Relaxed structures: KTiOSe

Biaxial strain was applied to KTiOSe in the (100) plane. Positive strain is tensile. Indices refer to the conventional cell of the ordered crystal (Pmm2). The atoms and the rest of the lattice relaxed, so that the only stress is the imposed one.

KTiOSe (Pmm2), -1.5% biaxial strain in the (100) plane, spin-polarized, relaxed in PBEsol (Quantum ESPRESSO):
{"group": "Pmm2", "cell": {"a": 3.517, "b": 4.183, "c": 6.14}, "sites": [["K", "1d", 0.5, 0.5, 0.5769], ["O", "1c", 0.5, 0, 0.8335], ["Se", "1b", 0, 0.5, 0.163], ["Ti", "1a", 0, 0, 0.9565]]}

KTiOSe (Pmm2), -0.75% biaxial strain in the (100) plane, spin-polarized, relaxed in PBEsol (Quantum ESPRESSO):
{"group": "Pmm2", "cell": {"a": 3.5, "b": 4.215, "c": 6.186}, "sites": [["K", "1d", 0.5, 0.5, 0.5774], ["O", "1c", 0.5, 0, 0.833], ["Se", "1b", 0, 0.5, 0.1612], ["Ti", "1a", 0, 0, 0.9583]]}

KTiOSe (Pmm2), +0.75% biaxial strain in the (100) plane, spin-polarized, relaxed in PBEsol (Quantum ESPRESSO):
{"group": "Pmm2", "cell": {"a": 3.474, "b": 4.279, "c": 6.28}, "sites": [["K", "1d", 0.5, 0.5, 0.5782], ["O", "1c", 0.5, 0, 0.833], ["Se", "1b", 0, 0.5, 0.1574], ["Ti", "1a", 0, 0, 0.9612]]}

KTiOSe (Pmm2), +1.5% biaxial strain in the (100) plane, spin-polarized, relaxed in PBEsol (Quantum ESPRESSO):
{"group": "Pmm2", "cell": {"a": 3.463, "b": 4.311, "c": 6.327}, "sites": [["K", "1d", 0.5, 0.5, 0.5786], ["O", "1c", 0.5, 0, 0.8334], ["Se", "1b", 0, 0.5, 0.1555], ["Ti", "1a", 0, 0, 0.9624]]}

KTiOSe (Pmm2), +1.5% biaxial strain in the (100) plane, other dimensions held, spin-polarized, relaxed in PBEsol (Quantum ESPRESSO):
{"group": "Pmm2", "cell": {"a": 3.486, "b": 4.311, "c": 6.327}, "sites": [["K", "1d", 0.5, 0.5, 0.5782], ["O", "1c", 0.5, 0, 0.8353], ["Se", "1b", 0, 0.5, 0.155], ["Ti", "1a", 0, 0, 0.9614]]}
